Relaxed surfaces of ZnSnO3 (R-3)

Miller indices refer to the conventional cell with roughly a = 5.3 Å, c = 14.1 Å. A slab's termination, or an adsorbate's site, needn't be the most stable one. Unless it was free, the lattice is the bulk crystal's, which may come from another functional.

A (0001) slab with OH added as an adsorbate (HO13Sn4Zn4, net moment 1 μB), relaxed in r2SCAN with the first 11 atoms held:
22
Lattice="5.2998 0 0 -2.6499 4.5897 0 0 0 22.7657" pbc="T T F"
Zn 0 0 6.456
O 3.425 0.065 6.637
O 0.994 1.591 6.637
O 3.531 2.934 6.637
Sn 0 3.06 7.6
Sn 2.65 1.53 7.896
O -0.854 1.662 8.914
O 1.637 3.019 8.914
O -0.784 4.498 8.914
Zn 0 0 9.697
Zn 0 3.06 10.568
O 3.665 0.053 11.328
O 0.857 1.38 11.321
O 3.419 3.157 11.322
Sn 2.649 1.535 12.339
Sn 2.64 4.589 12.648
O 1.773 0.113 13.592
O 4.334 1.517 13.583
O 1.849 2.985 13.583
Zn 0.001 3.051 14.157
O 0.249 3.781 15.893
H -0.372 4.519 15.994

A (0001) slab with OH added as an adsorbate (HO13Sn4Zn4, net moment 1 μB), relaxed in r2SCAN with the first 11 atoms held:
22
Lattice="5.2998 0 0 -2.6499 4.5897 0 0 0 22.7657" pbc="T T F"
Zn 0 0 6.456
O 3.425 0.065 6.637
O 0.994 1.591 6.637
O 3.531 2.934 6.637
Sn 0 3.06 7.6
Sn 2.65 1.53 7.896
O -0.854 1.662 8.914
O 1.637 3.019 8.914
O -0.784 4.498 8.914
Zn 0 0 9.697
Zn 0 3.06 10.568
O 0.852 1.377 11.326
O 3.424 3.148 11.334
O 3.641 0.054 11.353
Sn 2.623 1.537 12.366
Sn 2.648 4.58 12.641
O 4.315 1.489 13.577
O 1.86 3.009 13.601
O 1.739 0.153 13.678
Zn -0.006 3.121 14.113
H 0.744 1.291 15.431
O 0.028 1.906 15.69

A (0001) slab with OH added as an adsorbate (HO13Sn4Zn4, net moment 1 μB), relaxed in HSE06+D4 with the first 11 atoms held:
22
Lattice="5.2998 0 0 -2.6499 4.5897 0 0 0 22.7657" pbc="T T F"
Zn 0 0 6.456
O 3.425 0.065 6.637
O 0.994 1.591 6.637
O 3.531 2.934 6.637
Sn 0 3.06 7.6
Sn 2.65 1.53 7.896
O -0.854 1.662 8.914
O 1.637 3.019 8.914
O -0.784 4.498 8.914
Zn 0 0 9.697
Zn 0 3.06 10.568
O 3.639 0.059 11.343
O 0.855 1.377 11.32
O 3.421 3.149 11.33
Sn 2.625 1.538 12.34
Sn 2.642 4.585 12.614
O 1.729 0.159 13.644
O 4.312 1.483 13.555
O 1.858 3.011 13.561
Zn -0.009 3.119 14.04
H 0.732 1.237 15.357
O 0.033 1.854 15.656
